Relaxed structures: amorphous SiO2/HfO2 with an oxide layer of 50% B and 50% Ho

Each slab has the added oxide between SiO2 below and HfO2 above. Learned potentials melted, quenched and relaxed it. DFT then relaxed only its middle, for up to 12 steps.

A slab (B4Hf24Ho4O108Si24), relaxed in r2SCAN:
164
Lattice="10.5 0 0 0 10.5 0 0 0 29" pbc="T T F"
O 5.556 5.339 5.315
O 2.915 6.08 5.342
O 4.749 7.971 5.436
O 3.831 10.454 5.355
O 6.627 9.704 5.458
O 1.243 9.675 5.589
Si 4.431 6.442 5.821
O 7.293 3.114 5.867
O 9.223 9.119 5.857
Si 5.069 9.499 5.894
O 1.045 4.351 5.976
O 0.517 7.113 5.974
Si 2.395 0.167 6.153
O 1.891 1.73 6.208
Si 1.555 5.878 6.231
O 9.864 2.401 6.279
Si 6.113 4.17 6.314
Si 0.204 8.68 6.366
Si 7.862 9.688 6.535
Si 0.844 2.901 6.712
Si 8.362 2.306 6.845
O 4.822 3.277 6.786
O 8.015 0.734 7.024
O 4.457 6.346 7.435
O 5.171 9.845 7.493
O 2.683 10.059 7.639
O 6.718 4.893 7.652
O 1.917 5.953 7.813
O 7.599 8.615 7.75
O 0.293 8.938 7.973
O 8.348 3.036 8.316
O 0.941 3.118 8.326
Si 4.509 2.993 8.365
Si 3.371 5.82 8.497
Si 4.021 10.445 8.475
O 3.85 1.557 8.565
Si 7.117 3.914 8.896
O 3.652 4.265 8.915
O 5.867 2.963 9.259
Si 7.904 8.535 9.342
Si 0.194 8.761 9.591
O 9.353 7.848 9.706
Si 0.591 2.631 9.833
O 3.459 6.704 9.843
O 3.936 9.508 9.814
O 7.92 10.096 9.88
O 9.666 1.878 10.027
O 7.736 4.882 10.018
O 6.836 7.529 9.996
O 1.575 8.246 10.217
O 1.72 1.612 10.424
Si 3.164 8.218 10.461
O 10.384 10.041 10.533
Si 9.074 0.49 10.647
O 0.704 4.008 10.73
Si 6.956 6.1 10.788
O 5.499 5.552 11.006
O 3.504 2.65 11.914
Ho 3.75 5.05 11.928
Si 2.147 1.623 12.003
O 3.592 8.013 11.991
O 8.492 0.889 12.092
O 7.826 6.415 12.118
O 5.876 1.36 12.222
Si 0.548 3.995 12.364
O 2.512 0.3 12.768
O 0.964 2.472 12.784
O 9.542 4.408 12.768
Si 4.813 2.391 12.906
Si 7.212 0.846 13.099
O 1.623 4.993 13.076
Si 8.746 5.764 13.25
B 4.26 7.718 13.181
O 5.181 3.922 13.295
O 4.38 6.398 13.497
O 7.169 9.877 13.771
O 9.772 6.741 13.952
O 4.726 8.649 14.037
O 4.269 1.75 14.288
O 7.182 1.933 14.299
O 7.664 5.222 14.389
O 1.833 7.886 14.66
Ho 3.439 10.213 14.661
Ho 0.876 5.971 14.964
Ho 5.42 5.355 15.133
B 8.086 4.384 15.439
Hf 5.761 2.126 15.723
B 2.7 7.746 15.665
Hf 6.84 9.401 15.679
O 9.398 4.323 15.823
O 5.29 0.19 15.873
O 4.347 3.751 16.001
O 7.027 3.85 16.094
O 3.185 6.487 16.059
O 7.92 7.776 16.336
O 7.997 0.233 16.49
O 3.096 8.785 16.462
O 0.198 6.027 17.458
O 5.56 8.686 17.51
O 0.222 2.139 17.584
O 5.377 5.807 17.567
O 5.442 2.267 17.758
O 10.06 9.231 17.782
Hf 9.573 3.99 17.904
Hf 3.946 7.405 17.854
Hf 9.062 7.404 17.864
Hf 9.219 0.661 18.017
B 1.543 1.778 17.983
O 2.481 2.757 18.045
Hf 4.095 3.881 17.956
O 1.816 0.464 18.224
O 8.203 5.428 18.377
O 8.29 2.578 18.493
O 3.026 5.481 18.64
O 2.347 7.901 18.993
O 7.586 0.239 19.148
O 7.605 7.736 19.232
Hf 1 9.425 19.25
Hf 6.484 5.927 19.27
Hf 1.23 6.009 19.306
Hf 6.216 9.28 19.296
Hf 6.505 2.007 19.368
O 0.063 4.34 19.598
O 5.471 4.036 19.662
O 5.063 7.475 19.745
O 10.386 7.543 19.744
O 10.198 0.385 19.812
O 5.166 0.495 19.81
O 1.098 2.297 21.417
O 6.348 2.297 21.415
O 1.099 5.797 21.419
O 6.349 5.799 21.417
O 1.102 9.292 21.422
O 6.35 9.295 21.418
O 3.821 2.305 21.611
O 9.071 2.296 21.609
O 3.82 5.808 21.613
O 9.072 5.8 21.613
O 3.821 9.303 21.612
O 9.073 9.297 21.612
Hf 10.187 0.548 21.9
Hf 4.937 0.553 21.899
Hf 10.187 4.048 21.9
Hf 4.936 4.056 21.899
Hf 10.191 7.549 21.904
Hf 4.939 7.554 21.901
Hf 2.351 2.303 23.001
Hf 7.599 2.296 23
Hf 2.351 5.804 23.005
Hf 7.602 5.798 23.002
Hf 2.354 9.301 23.006
Hf 7.602 9.297 23.002
O 8.746 0.547 23.424
O 1.056 0.553 23.375
O 3.497 0.555 23.424
O 6.304 0.551 23.374
O 8.746 4.045 23.423
O 1.055 4.054 23.375
O 3.497 4.055 23.425
O 6.305 4.052 23.373
O 1.06 7.548 23.38
O 6.309 7.549 23.375
O 8.751 7.549 23.43
O 3.503 7.556 23.432

A slab (B4Hf24Ho4O108Si24), relaxed in r2SCAN:
164
Lattice="10.5 0 0 0 10.5 0 0 0 29" pbc="T T F"
O 7.792 6.409 5.342
O 5.131 6.697 5.45
O 9.318 0.576 5.455
O 4.4 3.028 5.532
O 6.5 4.325 5.495
O 0.735 9.336 5.479
O 9.634 3.344 5.625
O 1.735 3.892 5.717
O 2.828 7.731 5.739
O 7.236 1.981 5.78
O 10.344 5.91 5.833
Si 6.416 5.857 5.916
Si 8.843 1.992 6.115
Si 5.953 2.95 6.096
O 9.013 8.357 6.095
Si 0.259 4.372 6.236
Si 9.833 9.723 6.191
Si 9.035 6.769 6.297
Si 2.049 9.017 6.337
Si 3.193 3.701 6.445
O 2.794 10.474 6.444
Si 3.943 6.858 6.552
O 3.531 5.275 6.926
O 6.294 5.914 7.546
O 3.059 2.506 7.567
O 9.304 1.963 7.684
O 5.747 2.725 7.685
Si 2.815 0.906 7.797
O 4.352 7.884 7.788
O 1.593 8.544 7.819
O 9.842 10.011 7.792
O 0.318 4.396 7.863
O 8.743 6.346 7.87
Si 10.226 0.905 8.518
O 1.346 0.961 8.488
Si 7.461 5.685 8.648
O 3.918 0.04 8.682
O 7.516 4.09 8.964
Si 4.229 8.952 9.026
Si 6.259 3.075 9.18
Si 0.627 4.965 9.337
O 1.487 6.347 9.29
Si 1.592 7.961 9.323
O 5.646 8.885 9.784
O 9.736 1.113 10.007
O 6.772 1.753 9.967
O 3.016 8.412 9.963
O 1.396 3.786 10.141
O 0.388 8.688 10.097
O 5.087 3.68 10.159
O 9.791 5.259 10.153
O 7.477 6.302 10.163
O 8.225 9.177 10.332
Si 6.733 9.041 10.942
Si 9.638 8.818 11.101
Si 8.763 5.978 11.172
Si 9.749 1.137 11.602
Si 6.807 1.465 11.561
Si 1.57 3.203 11.643
O 3.079 2.579 11.661
Si 4.52 3.375 11.682
O 9.424 7.357 11.743
O 6.364 10.412 11.816
O 8.311 1.716 12.118
O 0.47 2.074 12.079
O 6.7 7.904 12.086
O 9.892 10.098 12.079
O 5.645 2.322 12.33
O 8.666 5.03 12.458
O 4.266 4.66 12.588
O 1.321 4.398 12.727
O 2.97 7.458 12.894
B 6.804 8.306 13.394
B 2.241 8.489 13.417
O 0.923 8.485 13.543
Hf 2.838 5.664 13.643
O 8.014 8.726 13.917
Hf 9.978 4.854 13.984
O 2.939 9.622 13.972
O 5.682 8.415 14.128
Ho 5.097 0.011 14.398
O 1.059 5.977 14.727
B 8.162 9.867 14.721
O 7.247 0.377 14.808
O 2.452 1.081 15.111
B 2.291 10.22 15.088
O 9.239 3.516 15.18
O 9.093 6.158 15.172
Ho 10.397 7.987 15.32
O 3.52 6.015 15.42
O 9.323 9.952 15.417
O 1.915 3.641 15.652
O 6.447 5.492 15.858
Ho 5.261 7.202 15.958
O 1.687 9.472 16.032
Ho 8.978 1.525 16.241
O 4.77 9.744 16.208
Si 2.087 2.185 16.331
Hf 8.079 4.85 16.502
Hf 1.865 5.349 16.76
O 0.652 1.815 17.043
O 3.384 2.126 17.267
O 7.586 3.015 17.262
O 0.813 7.332 17.299
O 6.746 8.125 17.452
O 3.877 7.779 17.704
O 0.527 4.882 18.144
O 8.632 5.886 18.139
Hf 2.04 8.997 18.082
Hf 5.309 9.456 18.107
O 8.833 0.88 18.243
O 3.187 5.121 18.157
O 5.965 0.71 18.574
O 3.501 10.238 18.787
O 0.749 10.157 18.9
O 5.835 5.683 18.968
Hf 0.195 1.522 19.149
Hf 3.895 1.729 19.146
Hf 7.362 2.119 19.054
Hf 0.06 6.549 19.109
Hf 7.263 7.048 19.101
Hf 4.066 6.442 19.244
O 1.952 7.601 19.606
O 2.029 2.41 19.651
O 5.489 2.864 19.706
O 9.088 7.846 19.693
O 5.518 8.16 19.735
O 9.149 2.827 19.759
O 0.296 1.475 21.331
O 3.793 1.476 21.33
O 7.294 1.477 21.332
O 0.295 6.727 21.322
O 3.796 6.728 21.322
O 7.297 6.728 21.324
O 0.296 4.002 21.52
O 3.792 4.002 21.517
O 7.294 4.003 21.52
O 0.295 9.254 21.52
O 3.8 9.255 21.519
O 7.299 9.256 21.517
Hf 2.044 2.885 21.812
Hf 5.543 2.888 21.81
Hf 9.044 2.887 21.811
Hf 2.048 8.139 21.803
Hf 5.549 8.139 21.803
Hf 9.046 8.138 21.806
Hf 0.296 0.222 22.914
Hf 3.798 0.222 22.913
Hf 7.297 0.223 22.914
Hf 0.297 5.474 22.908
Hf 3.795 5.475 22.906
Hf 7.295 5.475 22.908
O 2.043 1.515 23.288
O 5.541 1.52 23.286
O 9.047 1.518 23.286
O 2.046 4.325 23.337
O 5.543 4.329 23.332
O 9.044 4.327 23.335
O 2.044 6.768 23.275
O 5.546 6.77 23.277
O 9.048 6.768 23.28
O 2.048 9.573 23.333
O 5.551 9.576 23.335
O 9.044 9.574 23.338

A slab (B4Hf24Ho4O108Si24), relaxed in r2SCAN:
164
Lattice="10.5 0 0 0 10.5 0 0 0 29" pbc="T T F"
O 3.676 7.601 5.311
O 3.082 10.198 5.445
O 5.307 5.463 5.527
O 2.122 2.226 5.608
O 2.661 4.949 5.602
O 0.123 4.007 5.803
O 5.762 9.239 5.818
Si 3.829 6.07 5.909
O 0.396 0.261 6.036
Si 4.127 9.036 5.99
O 7.866 4.524 6.06
O 7.292 7.121 6.052
O 8.358 9.813 6.115
Si 1.979 0.696 6.184
O 8.884 2.026 6.161
Si 1.704 3.715 6.165
Si 6.698 5.622 6.407
Si 9.169 3.607 6.485
Si 7.172 8.71 6.484
Si 9.377 0.523 6.614
O 3.804 6.419 7.491
O 4.008 9.13 7.607
O 2.336 0.606 7.779
O 1.901 3.538 7.767
O 6.119 5.39 7.959
O 9.402 3.874 8.07
O 7.287 8.563 8.118
O 9.405 0.626 8.24
O 8.967 6.445 8.354
Si 3.455 10.267 8.602
Si 4.685 5.792 8.682
Si 9.754 5.168 8.975
O 0.86 5.498 9.028
Si 8.414 7.812 9.029
O 4.608 0.813 9.125
Si 2.044 4.383 9.148
O 3.647 4.662 9.267
O 9.504 8.901 9.502
Si 9.273 10.494 9.698
O 2.675 9.499 9.792
O 4.921 6.713 9.975
O 7.825 0.555 10.162
O 7.617 7.308 10.316
O 1.654 3.731 10.604
O 9.503 5.015 10.575
Si 4.596 1.015 10.745
O 10.339 0.485 10.821
O 7.84 3.255 10.924
O 3.305 1.902 11.045
Si 7.429 1.726 11.209
O 5.835 1.818 11.275
Si 3.026 9.273 11.358
O 4.412 10.107 11.528
Si 4.62 6.839 11.569
Si 2.296 2.862 11.779
Si 8.59 4.42 11.782
O 3.288 7.745 11.76
Si 7.46 7.247 11.913
Si 0.597 0.393 12.234
O 1.744 9.776 12.198
O 4.304 5.431 12.286
O 7.702 5.668 12.322
O 5.891 7.519 12.265
O 1.185 1.913 12.523
O 8.044 1.308 12.604
O 8.365 8.354 12.594
O 2.889 3.567 13.145
O 9.2 3.744 13.159
O 10.285 0.206 13.637
Si 4.07 4.628 13.668
O 3.535 0.742 13.928
O 5.542 4.124 14.136
Hf 8.946 1.771 14.228
B 4.801 0.695 14.313
O 5.724 1.75 14.258
O 9.615 6.559 14.26
Ho 9.1 8.831 14.453
B 6.161 2.982 14.569
Ho 2.09 1.929 14.837
O 3.439 5.598 14.816
B 0.318 6.819 14.805
O 5.326 10.038 14.847
O 8.003 0.241 15.076
O 7.439 3.083 15.219
O 1.078 5.677 15.168
O 0.624 8.065 15.218
Ho 9.223 4.694 15.286
O 10.458 2.716 15.394
O 3.697 2.931 15.649
B 2.398 5.866 15.643
O 7.269 8.521 15.709
Si 6.647 10.068 15.776
O 2.546 6.428 16.881
O 6.409 0.722 16.978
O 1.999 1.322 17.091
O 8.997 6.401 17.084
O 9.17 1.315 17.423
O 9.107 3.835 17.382
O 5.682 6.469 17.389
O 9.145 9.057 17.433
Hf 3.719 2.693 17.55
O 1.994 3.859 17.482
Ho 0.458 7.867 17.478
O 2.376 8.999 17.45
O 5.608 8.987 17.45
O 5.669 3.505 17.558
Hf 0.337 2.502 17.694
Hf 7.464 2.453 17.726
Hf 7.431 7.712 17.653
Hf 4.019 7.761 17.782
O 4.035 1.017 18.71
Hf 5.692 5.098 18.902
Hf 9.161 5.212 18.907
O 0.465 6.272 18.936
Hf 2.204 10.409 18.852
Hf 5.744 10.387 18.921
Hf 9.213 10.402 18.926
Hf 2.144 5.171 18.986
O 0.494 1.075 19.129
O 3.846 6.332 19.17
O 7.448 6.295 19.183
O 7.383 1.12 19.254
O 7.417 9.022 19.331
O 0.332 3.768 19.387
O 3.862 3.827 19.352
O 7.463 3.792 19.355
O 3.978 9.049 19.42
O 0.466 9.102 19.353
O 2.177 4.944 21.04
O 5.679 4.947 21.042
O 9.168 4.945 21.044
O 2.175 10.192 21.036
O 5.675 10.195 21.03
O 9.166 10.194 21.032
O 2.179 2.415 21.229
O 5.676 2.418 21.234
O 9.174 2.418 21.232
O 2.178 7.665 21.232
O 5.681 7.664 21.235
O 9.177 7.664 21.232
Hf 0.427 3.531 21.521
Hf 3.928 3.531 21.523
Hf 7.425 3.535 21.526
Hf 0.427 8.78 21.517
Hf 3.93 8.779 21.515
Hf 7.427 8.781 21.516
Hf 2.177 0.942 22.619
Hf 5.676 0.94 22.619
Hf 9.173 0.944 22.618
Hf 2.178 6.194 22.623
Hf 5.679 6.194 22.628
Hf 9.176 6.195 22.628
O 0.428 2.088 23.041
O 3.924 2.087 23.048
O 7.425 2.09 23.048
O 0.428 4.897 22.995
O 3.928 4.897 22.997
O 7.425 4.898 23.006
O 0.428 7.34 23.046
O 3.928 7.339 23.046
O 0.42 10.147 22.988
O 3.929 10.145 22.989
O 7.422 10.148 22.99
O 7.43 7.343 23.05

A slab (B4Hf24Ho4O108Si24), relaxed in r2SCAN:
164
Lattice="10.5 0 0 0 10.5 0 0 0 29" pbc="T T F"
O 2.317 4.683 5.256
O 4.77 3.497 5.449
O 10.159 4.002 5.418
O 4.715 6.122 5.527
O 7.372 3.883 5.808
Si 3.841 4.795 5.848
O 1.594 2.268 6.03
Si 1.159 3.825 6.045
O 6.919 7.622 6.06
O 6.469 1.469 6.282
Si 6.066 3.047 6.333
O 2.811 0.039 6.402
Si 8.874 3.632 6.37
O 8.157 9.908 6.403
Si 5.41 7.195 6.537
O 4.389 8.449 6.605
O 8.982 2.022 6.663
O 9.612 7.793 6.817
Si 8.081 8.376 6.944
Si 7.846 0.887 6.959
Si 2.26 1.358 7.179
Si 3.17 9.232 7.296
O 3.602 4.779 7.448
O 1.856 8.238 7.462
O 1.033 4.197 7.631
O 8.996 4.578 7.693
O 5.712 3.369 7.904
Si 0.318 7.854 7.938
O 3.384 2.216 7.991
O 5.585 6.609 8.052
O 1.217 0.791 8.281
Si 4.162 3.597 8.39
O 7.768 0.681 8.545
Si 10.361 4.846 8.545
O 7.567 8.204 8.504
O 0.245 6.421 8.711
O 3.718 9.927 8.672
O 10.392 9.069 8.914
Si 6.453 7.319 9.224
Si 0.365 0.053 9.508
O 10.185 4.096 9.946
Si 7.994 1.235 10.031
O 4.539 3.707 9.987
O 5.55 8.361 10.035
Si 4.191 9.204 10.03
O 9.61 0.964 10.054
O 7.247 2.714 10.241
O 7.146 6.292 10.219
O 3.052 8.13 10.395
Si 5.847 3.334 10.946
O 1.202 10.326 10.903
O 4.467 10.427 11.02
O 7.164 0.293 11.091
Si 9.818 4.099 11.513
B 2.596 7.543 11.536
O 2.756 6.183 11.652
Si 5.719 0.549 11.805
Si 7.229 5.89 11.799
O 6.188 4.62 11.865
O 5.406 2.126 11.97
O 8.731 5.233 11.962
O 9.605 2.657 12.152
O 0.584 4.848 12.235
O 2.01 8.352 12.471
Si 1.599 9.963 12.45
O 2.894 3.55 12.612
Si 2.188 4.965 12.564
O 7.091 7.11 12.816
O 2.676 0.491 13.05
O 5.772 10.238 13.214
O 0.358 10.017 13.556
O 8.31 0.527 14.037
Ho 7.572 8.983 13.98
Hf 3.102 2.145 14.121
Hf 9.488 2.11 14.118
O 1.935 5.572 14.053
Ho 10.114 5.652 14.234
O 9.553 7.83 14.275
O 8.969 3.942 14.524
B 5.479 0.058 14.574
O 1.064 2.493 14.689
Si 0.068 8.989 14.821
O 4.966 1.262 14.875
O 3.946 3.784 15.179
O 1.527 8.412 15.241
O 5.851 9.518 15.383
Hf 2.728 5.199 15.825
O 2.849 1.475 16.143
O 3.258 7.109 16.116
O 9.87 9.582 16.139
O 0.623 5.538 16.245
O 9.605 1.948 16.306
B 2.11 7.838 16.321
Hf 1.105 2.235 16.758
Ho 4.628 2.315 17.014
B 8.74 1.899 17.366
O 2.601 3.882 17.366
Ho 5.194 8.897 17.512
O 6.864 7.644 17.634
O 1.591 7.966 17.598
O 7.884 2.921 17.686
O 1.081 0.491 17.881
O 5.809 0.483 17.868
O 5.428 4.325 18.079
Hf 10.291 5.558 18.118
Hf 10.16 9.444 18.14
O 8.781 0.776 18.16
O 0.333 3.58 18.212
O 9.578 7.457 18.154
O 4.288 6.999 18.413
O 3.408 2.071 18.967
Si 4.807 5.576 18.952
O 8.547 5.353 19.124
O 3.498 9.329 19.095
Hf 7.146 3.9 19.249
Hf 7.783 7.476 19.292
Hf 7.136 0.287 19.362
Hf 2.105 3.691 19.392
Hf 2.526 7.585 19.425
Hf 2.335 0.452 19.464
O 8.673 9.303 19.517
O 1.063 5.784 19.641
O 3.509 5.202 19.799
O 6.146 5.767 19.897
O 6.204 9.041 19.852
O 1.022 9.12 19.852
O 1.091 2.058 20.046
O 6.45 2.148 19.953
O 2.182 0.379 21.54
O 7.434 0.372 21.548
O 2.18 3.88 21.544
O 7.431 3.877 21.547
O 2.176 7.387 21.542
O 7.428 7.376 21.546
O 4.908 0.378 21.741
O 10.157 0.379 21.735
O 4.907 3.879 21.741
O 10.155 3.88 21.736
O 4.903 7.379 21.738
O 10.152 7.381 21.736
Hf 0.773 2.13 22.025
Hf 6.023 2.128 22.034
Hf 0.769 5.632 22.026
Hf 6.02 5.63 22.032
Hf 0.772 9.13 22.024
Hf 6.021 9.128 22.031
Hf 3.435 0.377 23.125
Hf 8.69 0.376 23.127
Hf 3.436 3.878 23.128
Hf 8.688 3.877 23.129
Hf 3.433 7.38 23.126
Hf 8.685 7.378 23.128
O 2.144 2.131 23.497
O 7.396 2.13 23.503
O 9.836 2.127 23.549
O 2.14 5.634 23.497
O 7.394 5.63 23.502
O 2.143 9.135 23.498
O 7.394 9.127 23.504
O 4.584 2.128 23.554
O 4.581 5.629 23.554
O 9.834 5.629 23.551
O 4.583 9.126 23.554
O 9.836 9.129 23.551

A slab (B4Hf24Ho4O108Si24), relaxed in r2SCAN:
164
Lattice="10.5 0 0 0 10.5 0 0 0 29" pbc="T T F"
O 1.498 8.148 5.209
O 4.139 8.991 5.338
O 9.318 9.075 5.31
O 3.448 6.298 5.628
O 6.758 9.815 5.578
Si 2.994 7.885 5.812
Si 0.307 8.926 6
O 0.81 10.486 6.103
Si 8.231 9.89 6.237
Si 5.265 9.789 6.264
O 5.073 0.924 6.439
O 8.931 0.849 6.628
O 4.364 3.748 6.669
O 0.397 2.699 6.881
Si 3.603 5.219 6.889
Si 0.012 1.104 6.991
Si 4.455 2.186 7.276
O 2.082 4.79 7.32
O 2.825 8.132 7.419
O 10.45 8.149 7.418
O 2.952 1.601 7.474
O 5.263 8.869 7.642
O 8.076 9.159 7.67
Si 1.056 3.74 7.989
O 4.382 6.175 7.997
O 8.307 6.559 8.089
Si 9.045 8.014 8.248
Si 4.171 7.804 8.278
O 0.596 0.721 8.489
O 5.297 2.321 8.675
Si 2.056 1.378 8.807
O 6.665 4.502 8.79
O 10.365 4.466 8.796
O 1.797 2.942 9.192
Si 7.398 5.848 9.214
Si 6.115 3.25 9.702
O 3.924 8.145 9.818
O 9.297 8.293 9.842
O 6.449 6.878 9.941
O 9.06 0.503 10.123
O 2.664 0.654 10.074
Si 9.907 4.552 10.342
O 7.298 2.377 10.41
O 8.484 5.388 10.434
O 9.774 3.042 10.873
O 5.227 3.836 10.921
O 1.789 7.098 10.884
Si 9.093 9.561 10.867
Si 8.719 1.842 10.981
Si 3.125 7.965 11.196
O 4.878 0.565 11.41
O 0.35 5.316 11.39
Si 3.32 0.385 11.538
O 7.671 9.282 11.621
B 1.013 6.435 11.764
Ho 7.378 7.146 11.796
O 2.834 9.371 11.894
O 10.224 9.514 12.028
O 3.973 7.054 12.225
O 8.686 1.32 12.528
Si 5.224 3.802 12.556
O 2.643 1.325 12.722
Ho 6.44 0.566 12.797
O 5.7 5.324 13.032
O 3.67 3.735 13.083
O 0.903 6.878 13.074
O 6.098 2.662 13.2
Si 4.918 6.703 13.453
O 8.701 6.744 13.497
O 6.177 7.7 13.549
Hf 9.666 10.391 13.736
Si 2.89 2.512 13.782
Si 10.158 7.05 14.071
O 5.032 10.204 14.167
O 1.502 3.079 14.413
O 7.874 10.075 14.438
O 9.964 8.512 14.782
O 4.16 6.682 14.865
O 0.324 0.83 15.015
Ho 7.613 8.108 15.113
O 3.68 2.082 15.166
O 10.332 6.023 15.359
B 5.436 10.183 15.403
Si 0.52 2.35 15.493
B 3.112 7.039 15.635
O 9.657 3.139 15.703
O 2.656 8.261 15.988
O 5.88 9.046 16.1
O 5.483 0.855 16.204
B 4.463 1.733 16.185
O 2.39 5.934 16.15
Si 0.849 6.125 16.56
O 1.232 2.39 17.035
O 4.242 2.358 17.467
O 0.498 7.372 17.568
O 7.82 7.643 17.569
Ho 9.224 3.574 17.681
O 0.722 4.922 17.701
O 7.439 2.344 17.817
O 7.46 4.936 17.807
O 4.305 7.596 17.898
Hf 2.546 8.782 17.937
O 0.708 9.949 17.915
Hf 2.506 3.624 18.039
O 4.21 4.792 17.979
O 4.108 10.08 17.955
O 7.802 10.095 17.981
Hf 5.955 8.875 18.119
Hf 9.434 8.877 18.224
Hf 5.941 3.619 18.278
O 9.606 2.026 19.207
Hf 7.705 1.054 19.336
Hf 7.716 6.248 19.313
Hf 0.739 0.872 19.365
Hf 4.172 0.933 19.407
O 2.437 2.152 19.388
Hf 4.219 6.279 19.371
O 2.346 7.354 19.423
Hf 0.619 6.184 19.464
O 6.058 7.387 19.578
O 9.452 7.45 19.628
O 5.804 2.177 19.683
O 2.325 4.817 19.781
O 9.444 4.909 19.778
O 5.929 10.153 19.797
O 5.96 4.885 19.877
O 2.449 10.122 19.867
O 9.5 10.104 19.875
O 0.692 0.775 21.502
O 4.177 0.768 21.496
O 7.697 0.77 21.501
O 0.694 6.025 21.496
O 4.194 6.021 21.499
O 7.675 6.024 21.501
O 0.687 3.502 21.699
O 4.186 3.492 21.683
O 7.682 3.497 21.689
O 0.692 8.748 21.688
O 4.19 8.744 21.691
O 7.694 8.748 21.698
Hf 2.44 4.615 21.98
Hf 5.932 4.617 21.984
Hf 9.435 4.613 21.982
Hf 2.441 9.865 21.982
Hf 5.94 9.859 21.98
Hf 9.444 9.867 21.988
Hf 0.688 2.029 23.085
Hf 4.184 2.028 23.077
Hf 7.685 2.031 23.079
Hf 0.692 7.281 23.079
Hf 4.189 7.277 23.083
Hf 7.689 7.277 23.085
O 5.935 0.737 23.444
O 9.437 5.987 23.448
O 2.436 0.737 23.457
O 9.442 0.739 23.459
O 2.442 3.179 23.508
O 5.932 3.178 23.508
O 9.43 3.178 23.507
O 2.442 5.988 23.451
O 5.934 5.985 23.462
O 2.439 8.43 23.509
O 5.939 8.427 23.51
O 9.444 8.427 23.511

A slab (B4Hf24Ho4O108Si24), relaxed in r2SCAN:
164
Lattice="10.5 0 0 0 10.5 0 0 0 29" pbc="T T F"
O 9.98 6.447 5.331
O 8.835 9.25 5.351
O 1.002 4.284 5.677
O 8.344 1.584 5.758
Si 9.176 7.733 5.969
O 4.013 0.08 6.132
O 3.7 4.014 6.094
O 8.813 4.104 6.072
O 5.351 8.254 6.125
O 2.123 1.965 6.197
Si 10.143 5.045 6.171
O 7.734 7.048 6.161
Si 8.335 0.041 6.28
O 6.27 3.27 6.343
Si 2.203 3.553 6.503
Si 7.845 2.907 6.593
O 1.362 9.98 6.556
O 6.756 10.362 6.62
O 5.545 5.747 6.713
Si 5.262 9.753 6.748
Si 2.582 0.539 6.785
Si 6.294 7.138 6.842
Si 5.084 4.227 6.911
O 10.095 8.07 7.266
O 9.394 0.018 7.535
Si 0.196 9.522 7.621
O 10.331 5.324 7.773
O 1.98 3.914 8.091
O 7.871 2.614 8.208
O 4.989 9.603 8.335
O 2.798 0.661 8.384
O 6.611 7.559 8.39
O 4.756 4.007 8.48
Si 0.583 4.335 8.82
O 10.26 2.956 8.993
O 0.914 9.46 9.07
Si 6.084 8.818 9.31
Si 8.764 2.644 9.51
Si 1.977 0.085 9.65
O 7.467 9.55 9.777
Si 4.683 4.177 10.078
O 8.333 3.989 10.3
O 0.735 4.947 10.292
O 8.324 1.376 10.416
O 3.578 5.287 10.442
O 1.126 1.107 10.592
O 3.184 10.146 10.598
O 5.278 8.53 10.682
O 4.219 2.806 10.82
O 6.093 4.588 10.836
O 2.757 7.706 10.954
Si 8.254 10.327 10.969
B 7.316 4.083 11.184
Si 3.82 8.862 11.318
O 9.803 10.005 11.356
Si 3.158 6.306 11.655
Si 0.993 4.581 11.85
Si 0.278 0.682 11.924
O 1.919 3.268 12.061
Si 3.495 2.915 12.278
O 7.537 9.962 12.387
O 9.845 1.883 12.522
O 7.578 3.696 12.476
O 1.833 5.802 12.462
O 4.373 6.583 12.597
O 10.117 4.435 12.687
O 8.534 7.384 12.823
O 3.745 9.334 12.895
O 3.542 1.474 13.034
O 1.298 0.097 13.06
Si 9.097 3.228 13.086
O 4.281 3.808 13.355
Si 7.628 8.654 13.405
Si 2.857 0.068 13.511
O 6.133 8.18 13.672
Ho 5.735 5.563 13.769
B 8.804 6.593 13.943
O 8.762 3.161 14.617
O 9.997 6.652 14.636
O 7.773 6.08 14.689
O 8.232 8.969 14.902
O 3.316 0.076 15.055
Ho 5.196 9.35 15.239
Ho 4.051 2.416 15.313
O 2.062 3.475 15.535
O 5.064 6.611 15.577
O 5.689 3.942 15.661
O 2.679 6.643 15.686
Ho 0.952 5.516 15.844
O 5.884 1.045 15.852
Hf 7.489 2.511 16.049
B 3.851 6.616 16.294
Hf 8.853 7.566 16.266
O 8.927 1.157 16.376
B 1.248 2.827 16.448
O 1.353 1.505 16.703
Hf 6.05 5.407 17.114
O 0.377 3.639 17.167
O 7.721 4.218 17.223
O 0.04 6.919 17.262
O 5.222 9.165 17.343
O 7.324 6.956 17.433
O 3.935 2.049 17.574
O 4.117 6.497 17.645
O 8.989 8.975 17.664
O 2.16 8.943 17.785
O 7.194 1.921 17.987
Hf 5.502 0.625 18.12
Hf 2.122 0.446 18.194
Hf 8.927 0.507 18.17
O 5.61 4.428 18.824
Hf 0.453 8.203 18.877
O 0.295 10.3 18.859
Hf 3.825 8.23 18.96
O 7.179 10.165 18.967
O 2.24 4.478 19.092
O 3.872 10.289 19.097
Hf 3.851 3.319 19.241
Hf 7.608 3.51 19.224
Hf 7.423 8.202 19.154
Hf 0.427 3.654 19.277
O 9.23 4.623 19.422
O 2.067 1.966 19.621
O 9.245 2.064 19.554
O 2.11 7.356 19.706
O 5.64 7.434 19.674
O 9.175 7.45 19.731
O 5.459 1.952 19.753
O 0.384 3.235 21.322
O 3.882 3.233 21.325
O 7.387 3.238 21.327
O 0.388 8.484 21.334
O 3.897 8.487 21.332
O 7.393 8.489 21.337
O 0.389 0.71 21.516
O 3.888 0.711 21.522
O 7.389 0.715 21.529
O 0.389 5.963 21.52
O 3.888 5.964 21.52
O 7.388 5.965 21.527
Hf 2.138 1.829 21.806
Hf 5.638 1.829 21.813
Hf 9.14 1.83 21.81
Hf 2.139 7.08 21.815
Hf 5.64 7.081 21.819
Hf 9.14 7.083 21.82
Hf 0.386 4.493 22.905
Hf 3.885 4.494 22.906
Hf 7.387 4.494 22.911
Hf 0.391 9.747 22.912
Hf 3.89 9.745 22.914
Hf 7.39 9.747 22.918
O 2.137 0.397 23.338
O 5.637 0.397 23.343
O 9.143 0.398 23.339
O 2.135 3.204 23.275
O 5.636 3.204 23.28
O 9.137 3.205 23.279
O 2.137 5.643 23.336
O 5.634 5.643 23.342
O 9.139 5.644 23.34
O 2.142 8.455 23.284
O 5.64 8.457 23.289
O 9.14 8.456 23.292
